Relaxed structures from a DFT study of the etch step (*O)GeF3 + HF(g) → *OH + GeF4(g) (HF breaking the last Ge-O back bond; once the site has reacted with 2 HF; Ge in place of the reacting Si atom; the site also has a dative bond to *OH) on α-cristobalite SiO2(101) with 4.9 single silanols per nm²

They can include metastable forms, forms that only their symmetry keeps from distorting, and reference structures, such as a clean host or a free molecule. Many lattices were held, and may come from another functional. Learned potentials proposed many of the starting structures, and made any amorphous part.

A slab (18 H, 63 O and 31 Si atoms), relaxed in r2SCAN+rVV10 with the first 40 atoms held:
112
Lattice="12.8567 0 0 -2.0524 12.6918 0 0 0 25" pbc="T T F"
H 7.08 2.814 6
H 3.353 5.987 6
H -0.375 9.16 6
H 8.755 12.333 6
H 1.73 0.184 6.474
H 10.859 3.357 6.474
H 7.132 6.53 6.474
H 3.405 9.703 6.474
O 5.86 1.102 7.332
O 2.133 4.275 7.332
O 11.262 7.448 7.332
O 7.535 10.621 7.332
Si 6.589 2.542 7.355
Si 2.862 5.715 7.355
Si -0.866 8.888 7.355
Si 8.264 12.061 7.355
Si 2.254 0.295 7.843
O 9.267 0.518 7.774
Si 11.383 3.467 7.843
O 5.539 3.691 7.774
Si 7.656 6.64 7.843
O 1.812 6.864 7.774
Si 3.929 9.813 7.843
O 10.941 10.037 7.774
O 0 2.816 7.898
O 9.129 5.989 7.898
O 5.402 9.162 7.898
O 1.675 12.335 7.898
Si 5.232 0.017 8.345
O 2.383 1.84 8.29
Si 1.505 3.19 8.345
O 11.512 5.013 8.29
Si 10.634 6.363 8.345
O 7.785 8.186 8.29
Si 6.907 9.536 8.345
O 4.058 11.358 8.29
O 7.806 2.577 8.414
O 4.078 5.75 8.414
O 0.351 8.923 8.414
O 9.481 12.096 8.414
Si 9.11 1.723 8.849
Si 5.374 4.891 8.846
Si 10.777 11.238 8.848
O 10.408 2.682 8.863
O 6.681 5.843 8.868
Si 1.652 8.067 8.851
O 2.955 9.024 8.868
O -0.771 12.186 8.868
O 5.277 0.627 9.844
O 1.525 3.837 9.821
O 10.676 6.968 9.84
O 6.915 10.147 9.842
O 5.13 4.291 10.324
O 10.534 10.659 10.335
O 8.947 1.166 10.352
O 1.464 7.502 10.351
O 0.099 2.141 11.225
Si 4.561 0.448 11.278
Si 0.857 3.575 11.262
O 9.171 5.338 11.265
Si 10.015 6.724 11.288
O 5.545 8.388 11.27
Si 6.282 9.828 11.289
O 1.769 11.693 11.309
O 3.448 1.618 11.466
O -0.173 4.77 11.603
O 9.015 7.951 11.6
O 5.235 11.025 11.662
Si 9.414 1.372 11.889
Si 5.636 4.426 11.851
Si 1.943 7.692 11.887
Si 11.06 10.841 11.853
O 7.114 3.784 11.99
O -0.329 10.179 11.988
O 10.885 0.748 12.126
O 3.408 7.057 12.111
H 4.403 10.794 12.088
O -1.651 12.401 12.25
O 9.516 2.93 12.323
Si 8.616 4.27 12.341
O 5.767 5.971 12.293
O 2.069 9.262 12.29
Si 12.439 1.1 12.364
O 2.011 3.609 12.398
O 11.151 6.709 12.436
Si 4.963 7.366 12.4
O 7.458 9.909 12.393
Si 1.18 10.615 12.355
O 5.557 0.542 12.543
H 6.483 0.839 12.523
H 6.018 12.421 12.548
Si 3.3 2.677 12.691
O 8.303 0.641 12.819
O 4.613 3.618 12.805
Si -0.353 5.877 12.781
O 0.876 6.931 12.824
Si 8.782 9.056 12.76
O 10.043 10.068 12.846
O -0.189 1.783 13.827
O 8.712 5.036 13.781
O 1.285 11.326 13.82
O 5.13 8.03 13.868
H 0.728 1.783 14.142
O 2.948 1.901 14.08
H 3.401 1.061 14.232
H -0.522 4.206 14.248
O -0.484 5.169 14.228
H 6.028 8.163 14.197
O 8.465 8.321 14.176
H 8.803 7.423 14.283
H 8.624 4.506 14.578
H 1.089 10.788 14.592
